Relaxed crystal structures

Cs4Bi2MnCl12 (R-3m), relaxed in r2SCAN+U+rVV10:
{"group": "R-3m", "cell": {"a": 7.473, "c": 36.704}, "sites": [["Cs", "6c", 0, 0, 0.1258], ["Cs", "6c", 0, 0, 0.3761], ["Bi", "6c", 0, 0, 0.2467], ["Mn", "3a", 0, 0, 0], ["Cl", "18h", 0.1586, 0.8414, 0.9605], ["Cl", "18h", 0.1663, 0.8337, 0.2079]]}

CsBiMn4Cl6 (F-43m), relaxed in r2SCAN+U+rVV10:
{"group": "F-43m", "cell": {"a": 12.306}, "sites": [["Cs", "4d", 0.75, 0.75, 0.75], ["Bi", "4a", 0, 0, 0], ["Mn", "16e", 0.1295, 0.1295, 0.1295], ["Cl", "24g", 0.0308, 0.25, 0.25]]}

MnCl (R-3m), relaxed in r2SCAN+U+rVV10:
{"group": "R-3m", "cell": {"a": 3.504, "c": 24.39}, "sites": [["Mn", "6c", 0, 0, 0.1235], ["Cl", "6c", 0, 0, 0.3962]]}

MnCl (P-3m1), relaxed in r2SCAN+U+rVV10:
{"group": "P-3m1", "cell": {"a": 3.461, "c": 8.359}, "sites": [["Mn", "2d", "1/3", "2/3", 0.1316], ["Cl", "2d", "1/3", "2/3", 0.6842]]}

Mn7Cl12 (P-3m1), relaxed in r2SCAN+U+rVV10:
{"group": "P-3m1", "cell": {"a": 3.656, "c": 37.185}, "sites": [["Mn", "2d", "1/3", "2/3", 0.0282], ["Mn", "2c", 0, 0, 0.1854], ["Mn", "2c", 0, 0, 0.3427], ["Mn", "1b", 0, 0, 0.5], ["Cl", "2c", 0, 0, 0.066], ["Cl", "2d", "1/3", "2/3", 0.1476], ["Cl", "2d", "1/3", "2/3", 0.7767], ["Cl", "2d", "1/3", "2/3", 0.3049], ["Cl", "2d", "1/3", "2/3", 0.6194], ["Cl", "2d", "1/3", "2/3", 0.4622]]}

MnCl (R-3m), relaxed in r2SCAN:
{"group": "R-3m", "cell": {"a": 3.468, "c": 24.928}, "sites": [["Mn", "6c", 0, 0, 0.127], ["Cl", "6c", 0, 0, 0.4009]]}
